Relaxed structures from a DFT study of these cases:
- an O vacancy with added N near the interface of amorphous HfO2 on amorphous InGaZn4O7
- an O vacancy near the interface of amorphous HfO2 on amorphous InGaZn4O7

They can include metastable forms and reference structures, such as a clean host or a free molecule. Learned potentials proposed many of the starting structures, and made any amorphous part.

A periodic cell (Ga11Hf40In11NO156Zn44, charge -1), relaxed in r2SCAN:
263
Lattice="11 0 0 0 11 0 0 0 26.5684" pbc="T T T"
O 4.398 8.597 0.121
O 10.939 7.11 0.561
O 2.95 6.461 0.659
In 1.439 2.534 0.84
O 6.762 8.956 0.928
O 9.704 9.486 0.892
Zn 0.123 10.793 1.047
Zn 7.326 7.095 1.118
O 6.154 5.539 1.315
O 1.877 9.974 1.322
Zn 5.878 1.793 1.459
O 1.266 4.491 1.48
Zn 2.873 8.363 1.454
O 5.171 10.971 1.503
In 7.972 10.5 1.607
O 10.824 1.579 2.015
Zn 4.411 6.002 1.997
Zn 3.312 0.071 2.091
Zn 10.132 7.913 2.195
O 7.776 1.445 2.292
O 2.599 1.859 2.458
Zn 5.522 9.133 2.519
O 5.353 3.252 2.581
O 8.866 4.129 2.684
Zn 6.89 4.362 2.712
Ga 9.266 2.366 2.783
O 8.39 7.252 2.785
O 4.221 7.794 2.883
Zn 1.442 5.186 3.228
O 3.423 5.418 3.624
O 7.017 9.964 3.591
Zn 0.952 1.843 3.695
O 0.073 6.51 3.655
In 3.702 3.205 3.76
O 10.219 9.182 3.922
O 3.937 10.585 3.954
In 8.995 5.724 4.137
Zn 5.728 0.199 4.424
O 1.681 3.524 4.437
O 9.919 1.883 4.518
O 2.14 8.351 4.497
Zn 8.175 8.735 4.524
O 7.049 4.883 4.629
Ga 3.572 7.038 4.648
Ga 0.363 7.957 4.778
Zn 10.101 10.946 4.752
O 1.221 0.306 5.048
O 5.002 2.048 5.039
Ga 2.684 10.027 5.111
Zn 6.33 3.363 5.498
O 8.229 7.211 5.683
O 5.005 7.415 5.744
Zn 1.008 4.72 5.913
O 10.002 4.975 5.864
Zn 9.518 3.08 6.116
Zn 6.473 6.156 6.105
O 8.839 10.373 6.116
O 2.36 6.113 6.247
O 5.947 10.814 6.407
Ga 1.139 1.394 6.586
O 0.057 7.945 6.581
O 7.736 2.403 6.738
Zn 4.657 1.31 6.798
O 3.185 9.482 6.822
O 0.426 3.035 6.908
O 5.308 4.526 6.852
Zn 5.221 8.965 6.926
Ga 7.628 0.479 6.962
O 2.802 1.173 7.327
In 9.42 6.595 7.351
Zn 10.181 9.581 7.406
Zn 3.692 5.339 7.521
O 0.039 0.357 7.648
Zn 1.942 7.668 7.598
O 7.574 5.576 7.962
In 6.552 3.698 8.425
Ga 2.604 10.515 8.379
O 5.198 2.083 8.504
O 6.123 8.35 8.575
Zn 0.663 3.925 8.701
O 10.71 5.608 8.7
O 7.603 0.241 8.774
O 9.338 8.409 8.755
O 1.379 9.166 8.804
O 2.611 4.152 8.906
O 3.423 6.899 8.868
Zn 3.294 2.349 9.215
O 4.202 10.42 9.321
Ga 0.185 0.967 9.399
Zn 5.732 0.572 9.601
In 6.683 6.498 9.636
O 1.99 0.806 9.79
O 10.706 2.658 9.8
Zn 4.422 8.467 9.751
In 7.689 9.352 9.905
O 5.356 4.859 9.96
In 10.928 8.991 10.343
O 9.956 10.97 10.279
O 7.376 3.096 10.414
Zn 8.245 1.322 10.47
In 3.262 5.517 10.486
Ga 10.334 5.943 10.453
O 8.482 6.089 10.814
O 0.637 7.121 11.007
O 4.039 2.063 11.071
O 6.516 7.938 11.136
O 6.802 10.995 11.165
Zn 5.569 3.357 11.339
O 9.078 8.91 11.535
In 3.272 10.878 11.452
Zn 8.45 4.271 11.605
N 3.861 8.856 11.611
Zn 10.816 2.67 11.748
O 10.442 4.58 11.72
O 1.239 9.974 11.923
O 2.205 4.532 12.096
Zn 2.139 8.13 12.086
O 4.171 6.232 12.239
Zn 9.559 10.685 12.239
O 9.147 1.64 12.31
Zn 2.686 2.657 12.287
Zn 8.203 7.407 12.436
Ga 5.116 7.791 12.531
O 1.034 1.821 12.979
Zn 0.638 5.474 13.026
Zn 6.284 10.893 13.017
O 5.287 3.813 13.216
O 4.353 0.472 13.352
O 6.532 7.008 13.537
O 8.257 4.149 13.565
Zn 3.587 4.984 13.6
O 1.44 7.211 13.649
Zn 0.984 10.871 13.708
O 9.518 6.703 13.84
Ga 8.414 2.327 13.902
O 10.152 10.003 13.94
O 6.745 1.606 13.995
Zn 6.512 5.079 13.954
Zn 10.736 8.143 14.218
O 3.064 2.914 14.286
O 7.071 9.622 14.302
O 0.005 4.301 14.633
O 4.49 8.281 14.631
Hf 4.96 2.216 14.706
O 2.173 9.77 14.89
Zn 4.102 10.244 14.868
Hf 1.194 2.694 14.978
O 9.408 1.551 15.239
Hf 9.313 5.286 15.283
Hf 2.567 7.692 15.33
O 3.071 5.705 15.39
Hf 8.693 10.322 15.383
Hf 6.507 7.828 15.508
O 0.988 0.885 15.625
O 7.293 5.885 15.654
O 5.154 3.761 16.036
O 4.756 0.72 16.118
O 0.633 7.928 16.076
O 8.44 8.358 16.112
O 8.257 3.771 16.236
O 7.563 0.484 16.596
O 10.231 9.999 16.638
O 1.938 3.306 16.779
Hf 1.301 10.261 16.848
O 5.325 6.55 16.973
O 5.837 9.106 16.991
Hf 3.441 4.667 17.127
O 9.83 6.024 17.1
O 2.905 8.742 17.129
Hf 8.797 2.082 17.218
Hf 6.656 4.7 17.37
Hf 10.105 8.024 17.428
Hf 5.867 0.062 17.708
O 1.967 0.659 18.083
O 10.317 3.514 18.069
Hf 4.457 7.921 18.169
O 10.185 1.021 18.32
O 7.282 2.847 18.332
O 2.981 6.226 18.34
Hf 0.957 2.282 18.51
O 4.927 4.263 18.508
O 0.381 9.326 18.621
O 7.711 5.818 18.745
O 8.78 8.636 18.919
O 4.717 9.866 18.981
O 7.49 0.242 19.06
O 5.111 1.479 19.228
O 2.341 3.783 19.221
Hf 9.612 5.115 19.172
O 0.274 6.776 19.307
Hf 9.363 10.589 19.571
O 5.633 7.402 19.818
Hf 4.211 3.217 20.088
Hf 1.846 5.645 20.1
Hf 7.231 1.979 20.328
Hf 7.67 7.651 20.279
O 8.678 3.626 20.374
Hf 1.08 8.758 20.376
O 0.662 1.974 20.511
O 2.743 7.547 20.644
O 2.406 10.288 20.599
Hf 4.369 10.953 20.58
O 10.968 4.644 20.744
O 9.006 1.11 20.85
O 8.992 6.377 20.945
O 10.888 10.322 21.046
O 5.915 3.404 21.114
O 3.351 1.653 21.2
O 3.585 4.979 21.204
O 8.365 9.492 21.291
O 6.175 0.503 21.447
Hf 10.043 2.732 21.556
Hf 4.702 7.346 21.666
Hf 1.596 0.704 21.862
O 4.727 9.415 21.896
O 6.723 7.952 22.149
O 10.969 7.958 22.058
O 1.411 5.907 22.326
Hf 10.222 5.878 22.483
O 5.757 5.859 22.643
O 7.86 2.517 22.666
Hf 6.625 10.006 22.704
O 10.844 1.134 22.943
O 1.74 3.209 22.939
Hf 9.913 9.845 22.856
Hf 6.551 4.043 22.986
O 1.603 9.71 23.043
Hf 2.954 4.641 23.148
O 10.313 3.922 23.204
O 3.586 7.273 23.369
O 8.287 5.463 23.456
Hf 1.556 7.688 23.46
O 4.63 3.457 23.633
O 8.302 10.867 23.553
O 2.356 0.964 23.816
O 8.854 8.239 23.776
Hf 7.116 7.057 24.096
O 5.738 0.583 24.24
Hf 0.545 2.444 24.488
O 10.967 6.71 24.486
O 6.085 8.876 24.498
Hf 7.763 1.478 24.655
O 10.761 9.681 24.776
Hf 4.069 1.862 24.863
Zn 9.147 4.114 24.902
O 2.462 5.652 24.857
O 7.186 3.551 24.982
O 9.551 2.081 25.105
Hf 1.839 10.405 25.064
O 5.604 6.09 25.249
O 2.138 8.373 25.29
Hf 3.914 7.132 25.479
O 2.405 2.903 25.583
O 10.997 4.09 25.743
Hf 9.846 8.09 25.655
O 3.679 0.009 25.768
O 8.178 7.001 25.918
O 0.807 0.89 26.058
Hf 5.577 10.165 26.061
O 7.316 0.344 26.305
Zn 5.911 4.381 26.277
O 5.114 2.584 26.386
Hf 1.089 5.65 26.403

A periodic cell (Ga11Hf40In11NO156Zn44, charge -1), relaxed in r2SCAN:
263
Lattice="11 0 0 0 11 0 0 0 26.5684" pbc="T T T"
O 4.389 8.602 0.151
O 10.944 7.099 0.551
O 2.955 6.464 0.678
In 1.472 2.498 0.851
O 6.774 8.947 0.926
O 9.723 9.478 0.871
Zn 7.349 7.088 1.122
Zn 0.165 10.763 1.057
O 6.185 5.523 1.312
Zn 5.914 1.778 1.441
O 1.283 4.461 1.485
Zn 2.89 8.348 1.509
O 1.882 9.948 1.457
O 5.188 10.964 1.507
In 7.994 10.487 1.594
O 10.87 1.554 2.019
Zn 4.447 6.002 1.991
Zn 3.343 0.052 2.129
Zn 10.171 7.913 2.19
O 7.822 1.431 2.279
O 2.646 1.847 2.467
Zn 5.555 9.124 2.539
O 5.42 3.215 2.599
O 8.911 4.109 2.687
Zn 6.938 4.35 2.701
Ga 9.312 2.345 2.775
O 8.432 7.243 2.773
O 4.271 7.77 2.909
Zn 1.499 5.162 3.229
O 3.481 5.387 3.609
O 0.13 6.492 3.64
O 7.064 9.958 3.593
Zn 1.001 1.825 3.703
In 3.756 3.188 3.759
O 10.286 9.158 3.912
O 4.005 10.565 3.975
In 9.045 5.72 4.12
Zn 5.785 0.191 4.443
O 1.732 3.5 4.439
O 9.976 1.856 4.507
O 2.208 8.346 4.514
Zn 8.237 8.753 4.544
O 7.09 4.889 4.618
Ga 3.616 6.999 4.673
Zn 10.183 10.923 4.733
Ga 0.435 7.931 4.764
O 1.293 0.292 5.071
O 5.039 2.032 5.054
Ga 2.755 10.011 5.133
Zn 6.376 3.354 5.471
O 8.295 7.205 5.674
O 10.053 4.963 5.85
O 5.052 7.412 5.779
Zn 1.058 4.693 5.904
Zn 9.57 3.066 6.086
Zn 6.519 6.155 6.079
O 8.912 10.338 6.089
O 2.415 6.089 6.16
O 6.015 10.812 6.43
Ga 1.206 1.376 6.608
O 0.147 7.91 6.574
O 7.786 2.412 6.676
Zn 4.714 1.302 6.818
O 5.329 4.5 6.831
Ga 7.716 0.494 6.899
O 0.463 3.009 6.903
O 3.265 9.486 6.853
Zn 5.265 8.946 6.99
In 9.477 6.571 7.329
O 2.858 1.158 7.381
Zn 10.308 9.555 7.376
Zn 3.711 5.327 7.478
O 0.071 0.353 7.647
Zn 2.035 7.677 7.593
O 7.568 5.615 7.943
In 6.556 3.741 8.416
Ga 2.693 10.49 8.427
O 5.26 2.094 8.52
O 6.28 8.475 8.634
O 7.782 0.33 8.712
Zn 0.621 3.842 8.718
O 10.67 5.522 8.709
O 9.481 8.373 8.727
O 3.426 6.851 8.758
O 1.429 9.18 8.805
O 2.566 4.106 8.88
Zn 3.335 2.358 9.222
Ga 0.213 0.911 9.405
O 4.271 10.521 9.396
Zn 5.898 0.629 9.603
In 6.685 6.524 9.617
O 2.005 0.807 9.835
O 10.59 2.567 9.812
In 7.947 9.409 9.804
O 5.307 4.933 9.995
Zn 5.059 8.948 10.213
O 10.069 10.852 10.324
Zn 8.39 1.468 10.356
O 7.368 3.167 10.397
In 3.196 5.579 10.38
In 0.047 8.938 10.387
Ga 10.326 5.91 10.452
O 8.486 6.081 10.808
O 0.703 7.032 10.975
O 7.087 0 11.08
O 4.046 2.135 11.079
O 6.49 7.849 11.18
Zn 5.562 3.412 11.324
In 3.244 0.046 11.527
O 9.126 8.811 11.528
Zn 8.418 4.309 11.664
O 10.437 4.555 11.74
Zn 10.804 2.644 11.781
O 1.483 9.797 11.936
O 2.262 4.614 12.051
O 3.73 6.804 12.149
N 4.673 9.627 12.067
Zn 2.163 8 12.166
Zn 9.349 10.648 12.212
O 9.126 1.639 12.278
Zn 2.736 2.733 12.386
Zn 8.124 7.37 12.443
Ga 5.095 7.95 12.753
Zn 6.204 10.691 12.828
O 1.05 1.838 13.003
Zn 0.626 5.474 13.025
O 5.16 3.981 13.146
O 3.769 0.867 13.53
Zn 3.548 5.181 13.521
O 8.156 4.105 13.592
O 6.398 6.946 13.615
O 6.535 1.551 13.742
O 1.323 7.206 13.73
Zn 0.961 10.909 13.703
Ga 8.243 2.258 13.816
O 9.408 6.702 13.863
O 10.143 10.033 13.882
Zn 6.432 5.015 14.133
Zn 10.635 8.15 14.223
O 7.084 9.577 14.264
O 2.998 3.224 14.373
Hf 4.841 2.239 14.643
O 10.971 4.334 14.637
O 4.425 8.375 14.7
Zn 4.014 10.345 14.77
O 2.084 9.827 14.94
Hf 1.183 2.776 15.014
O 9.235 1.509 15.169
Hf 9.275 5.288 15.322
O 3.108 5.843 15.346
Hf 8.654 10.343 15.345
Hf 2.476 7.778 15.399
Hf 6.479 7.838 15.566
O 0.89 0.985 15.692
O 7.286 5.907 15.726
O 5.191 3.849 15.956
O 4.744 0.779 16.095
O 0.555 7.953 16.104
O 8.397 8.373 16.135
O 8.235 3.77 16.252
O 7.495 0.467 16.57
O 10.171 10.03 16.614
O 1.917 3.399 16.828
Hf 1.222 10.34 16.886
Hf 3.464 4.739 17.029
O 5.281 6.564 16.997
O 5.791 9.115 17.016
O 9.801 6.043 17.129
Hf 8.743 2.056 17.2
O 2.818 8.78 17.197
Hf 6.633 4.689 17.401
Hf 10.037 8.056 17.436
Hf 5.818 0.082 17.701
O 1.944 0.712 18.108
O 10.273 3.527 18.064
Hf 4.4 7.938 18.199
O 10.147 1.035 18.309
O 7.244 2.835 18.323
O 2.946 6.213 18.311
Hf 0.921 2.333 18.525
O 4.872 4.236 18.463
O 0.277 9.393 18.641
O 7.673 5.815 18.768
O 8.715 8.654 18.924
O 7.467 0.258 19.036
O 4.682 9.881 18.988
O 5.082 1.486 19.235
Hf 9.572 5.115 19.187
O 2.277 3.77 19.324
O 0.281 6.835 19.344
Hf 9.343 10.595 19.569
O 5.606 7.413 19.821
Hf 4.17 3.224 20.08
Hf 1.83 5.654 20.104
Hf 7.194 1.971 20.323
Hf 7.636 7.664 20.295
O 8.642 3.624 20.365
Hf 1.043 8.749 20.362
O 0.604 1.977 20.521
O 2.745 7.572 20.599
O 2.37 10.296 20.569
Hf 4.333 10.958 20.586
O 10.929 4.664 20.748
O 8.968 1.104 20.854
O 8.97 6.393 20.946
O 5.886 3.406 21.108
O 10.86 10.324 21.056
O 3.315 1.66 21.195
O 3.596 5.031 21.194
O 8.333 9.496 21.296
O 6.147 0.505 21.449
Hf 9.992 2.729 21.571
Hf 4.673 7.345 21.665
Hf 1.562 0.701 21.842
O 4.691 9.421 21.904
O 10.947 7.974 22.063
O 6.688 7.96 22.159
O 1.402 5.932 22.313
Hf 10.21 5.884 22.477
O 7.856 2.522 22.662
O 5.738 5.86 22.653
Hf 6.582 10.015 22.72
Hf 9.869 9.846 22.849
O 10.83 1.145 22.95
O 1.746 3.267 22.973
Hf 6.539 4.046 22.975
O 1.634 9.714 23.018
O 10.3 3.927 23.205
Hf 2.972 4.689 23.151
O 8.27 5.467 23.445
O 3.556 7.249 23.365
Hf 1.53 7.704 23.464
O 4.624 3.465 23.636
O 8.273 10.872 23.559
O 2.347 0.988 23.792
O 8.822 8.247 23.783
Hf 7.093 7.055 24.101
O 5.722 0.579 24.239
Hf 0.546 2.46 24.486
O 10.952 6.708 24.474
O 6.048 8.869 24.51
Hf 7.755 1.485 24.664
O 10.771 9.653 24.737
Hf 4.061 1.868 24.859
Zn 9.138 4.123 24.902
O 2.457 5.654 24.879
O 7.178 3.558 24.974
Hf 1.836 10.418 25.016
O 9.542 2.084 25.106
O 5.583 6.096 25.261
O 2.144 8.395 25.284
Hf 3.897 7.15 25.494
O 2.401 2.893 25.599
Hf 9.841 8.08 25.648
O 10.986 4.094 25.743
O 3.662 0.009 25.764
O 8.179 6.981 25.911
O 0.809 0.867 26.052
Hf 5.561 10.164 26.075
O 7.304 0.349 26.308
Zn 5.906 4.381 26.272
O 5.114 2.579 26.383
Hf 1.092 5.627 26.423

A periodic cell (Ga11Hf40In11NO156Zn44, charge +3), relaxed in r2SCAN:
263
Lattice="11 0 0 0 11 0 0 0 26.5684" pbc="T T T"
O 4.431 8.608 0.033
O 2.962 6.44 0.599
O 10.947 7.146 0.604
In 1.454 2.605 0.818
O 6.759 9.011 0.923
O 9.7 9.528 0.932
Zn 7.298 7.149 1.128
O 1.886 10.023 1.149
Zn 0.097 10.856 1.05
O 6.153 5.581 1.322
Zn 2.86 8.39 1.303
O 5.165 0.011 1.502
Zn 5.849 1.84 1.462
O 1.241 4.539 1.466
In 7.955 10.555 1.609
Zn 4.371 5.964 1.942
Zn 3.296 0.101 2.033
O 10.797 1.626 2.002
Zn 10.11 7.927 2.22
O 7.725 1.481 2.329
O 2.575 1.878 2.435
Zn 5.498 9.196 2.48
O 5.301 3.311 2.581
O 8.83 4.153 2.688
Zn 6.862 4.385 2.713
Ga 9.236 2.392 2.773
O 8.357 7.274 2.816
O 4.201 7.83 2.76
Zn 1.395 5.192 3.233
O 3.374 5.464 3.616
O 6.99 9.978 3.598
Zn 0.922 1.849 3.664
In 3.653 3.229 3.746
O 0.022 6.485 3.695
O 3.92 10.564 3.909
O 10.195 9.164 3.953
In 8.961 5.712 4.144
Zn 5.704 0.238 4.375
Zn 8.114 8.662 4.441
O 9.873 1.877 4.513
O 1.642 3.517 4.45
Ga 3.628 7.146 4.451
O 2.122 8.33 4.512
O 7.005 4.88 4.648
Zn 10.025 10.945 4.696
Ga 0.342 7.931 4.795
O 1.198 0.299 5.001
O 4.959 2.056 5.02
Ga 2.659 10.034 5.068
Zn 6.277 3.364 5.484
O 8.16 7.198 5.707
O 4.955 7.394 5.688
Zn 0.903 4.646 5.933
O 9.914 4.928 5.894
Zn 9.433 3.037 6.099
Zn 6.421 6.144 6.094
O 8.783 10.435 6.113
O 2.166 6.012 6.415
O 5.902 10.839 6.406
Ga 1.1 1.351 6.54
O 10.983 7.914 6.593
Zn 5.267 8.979 6.748
Zn 4.602 1.317 6.76
O 7.649 2.416 6.786
O 3.203 9.502 6.781
O 0.325 2.94 6.946
O 5.266 4.505 6.911
Ga 7.569 0.503 6.967
O 2.768 1.154 7.309
In 9.348 6.531 7.34
Zn 10.039 9.52 7.289
Zn 3.612 5.288 7.441
O 0.113 0.181 7.615
Zn 1.825 7.557 7.605
O 7.528 5.521 8.067
Ga 2.518 10.447 8.274
In 6.505 3.649 8.447
O 6.244 8.327 8.396
O 5.114 2.03 8.54
Zn 0.528 3.856 8.714
O 10.616 5.568 8.739
O 9.286 8.379 8.736
O 7.578 0.257 8.798
O 3.438 6.868 8.864
O 1.455 9.032 8.878
O 2.483 4.115 8.975
Zn 3.234 2.356 9.155
Ga 0.043 0.921 9.296
Zn 4.518 8.365 9.44
O 4.052 10.262 9.464
Zn 5.625 0.518 9.612
O 1.869 0.851 9.662
In 6.627 6.463 9.693
O 10.469 2.561 9.771
In 7.613 9.327 9.824
O 5.27 4.859 10.126
In 10.834 8.869 10.215
O 10.038 10.836 10.342
In 3.224 5.505 10.441
Zn 8.18 1.308 10.463
O 7.27 3.062 10.462
Ga 10.218 5.855 10.477
O 8.37 6.086 10.924
O 5.909 8.057 10.931
O 3.98 1.947 11.15
O 0.454 7.082 11.087
O 6.713 10.94 11.135
In 2.96 10.982 11.193
Zn 5.506 3.309 11.429
O 8.883 8.857 11.504
Zn 8.378 4.206 11.624
Zn 10.716 2.529 11.73
O 10.401 4.472 11.706
O 1.46 9.74 11.935
O 3.677 6.899 12.123
Zn 1.966 7.891 12.147
O 2.276 4.629 12.165
O 9.036 1.493 12.33
Zn 2.646 2.745 12.288
Zn 9.548 10.557 12.254
Zn 8.367 7.346 12.572
N 4.401 9.95 12.552
Ga 5.142 7.926 12.69
O 1.053 1.697 12.849
Zn 6.76 10.88 13.013
Zn 0.491 5.414 13.094
O 5.149 4.047 13.241
O 6.612 7.022 13.441
Zn 3.571 5.267 13.532
O 4.511 10.698 13.53
O 8.222 4.072 13.561
Zn 1.072 10.742 13.74
O 6.58 1.658 13.827
O 1.394 7.097 13.803
Ga 8.356 2.269 13.943
O 9.615 6.569 13.893
O 10.243 9.895 13.919
Zn 6.566 5.092 13.996
O 3.128 2.549 14.226
O 7.264 9.586 14.271
Zn 10.732 8.055 14.416
O -0.001 4.145 14.601
O 4.554 8.11 14.609
Hf 4.989 2.384 14.861
Hf 1.236 2.573 14.947
O 2.324 9.716 14.902
O 9.389 1.482 15.225
Hf 9.354 5.14 15.366
O 3.139 5.662 15.385
Hf 2.577 7.624 15.419
Hf 8.823 10.324 15.442
O 0.961 0.774 15.548
Hf 6.618 7.822 15.525
O 7.363 5.877 15.634
Zn 4.245 9.996 15.575
O 5.197 3.869 16.096
O 4.808 0.834 16.151
O 8.19 3.682 16.215
O 0.718 7.915 16.203
O 8.493 8.341 16.173
O 7.572 0.481 16.55
O 1.987 3.266 16.668
O 10.306 9.941 16.68
O 5.771 9.246 16.81
Hf 1.356 10.263 16.894
O 5.523 6.681 17.028
O 9.882 5.996 17.086
O 3.055 8.87 17.107
Hf 3.458 4.649 17.184
Hf 8.781 2.059 17.34
Hf 6.737 4.794 17.474
Hf 10.176 7.99 17.559
Hf 5.96 0.19 17.774
O 2.043 0.719 18.008
O 10.32 3.486 17.952
O 3.027 6.339 18.215
Hf 4.553 7.95 18.217
O 10.289 1.009 18.29
Hf 1.006 2.324 18.486
O 7.382 3.03 18.457
O 5.001 4.383 18.531
O 0.503 9.337 18.662
O 7.825 5.937 18.783
O 7.67 0.524 19.001
O 2.501 3.846 19.03
O 8.831 8.748 18.952
O 4.936 9.893 19.001
O 5.12 1.538 19.172
Hf 9.736 5.108 19.179
O 0.262 6.792 19.238
Hf 9.464 10.688 19.652
O 5.713 7.43 19.828
Hf 1.896 5.674 20.043
Hf 4.282 3.253 20.1
Hf 7.766 7.665 20.291
O 0.852 1.899 20.441
O 0.279 4.451 20.387
Hf 1.192 8.831 20.433
Hf 7.387 2.131 20.491
O 8.858 3.723 20.469
Hf 4.461 0.019 20.582
O 2.838 7.57 20.591
O 2.515 10.335 20.615
O 9.179 1.252 20.907
O 9.131 6.423 20.972
O 5.967 3.545 21.096
O 10.99 10.384 21.071
O 3.488 4.897 21.217
O 3.479 1.702 21.266
O 8.451 9.586 21.313
O 6.288 0.545 21.377
Hf 10.366 2.869 21.526
Hf 4.758 7.446 21.681
Hf 1.701 0.735 21.934
O 4.808 9.496 21.897
O 6.811 8.007 22.139
O 0.052 8.061 22.095
O 1.343 5.939 22.279
O 5.742 5.945 22.617
O 7.672 2.516 22.692
Hf 6.714 10.057 22.667
O 1.529 3.104 22.777
Hf 10.047 6.17 22.752
O 10.882 1.128 22.944
Hf 10.009 9.919 22.876
Hf 6.463 4.116 23.054
O 10.257 4.138 23.109
Hf 2.754 4.556 23.103
O 1.681 9.752 23.097
O 3.635 7.427 23.373
O 8.191 5.492 23.538
Hf 1.617 7.707 23.487
O 4.53 3.519 23.605
O 8.351 10.843 23.62
O 9.017 8.075 23.691
O 2.371 1.01 23.891
Hf 7.106 7.135 24.13
O 5.743 0.651 24.226
Hf 0.515 2.407 24.527
O 6.189 8.969 24.472
Hf 7.731 1.51 24.631
O 0.023 6.76 24.592
O 2.429 5.723 24.75
O 10.773 9.733 24.814
Hf 4.081 1.911 24.871
Zn 9.135 4.113 24.876
O 7.166 3.561 25.016
O 9.546 2.119 25.053
O 5.639 6.097 25.228
Hf 1.882 10.416 25.155
O 2.129 8.374 25.341
Hf 3.936 7.115 25.441
O 2.379 3.022 25.499
O 10.985 4.128 25.701
Hf 9.878 8.153 25.72
O 3.715 0.067 25.799
O 8.172 7.136 25.936
Hf 5.601 10.212 26.044
O 0.818 0.955 26.078
O 7.306 0.414 26.315
Zn 5.93 4.407 26.313
O 5.06 2.65 26.417
Hf 1.081 5.691 26.366
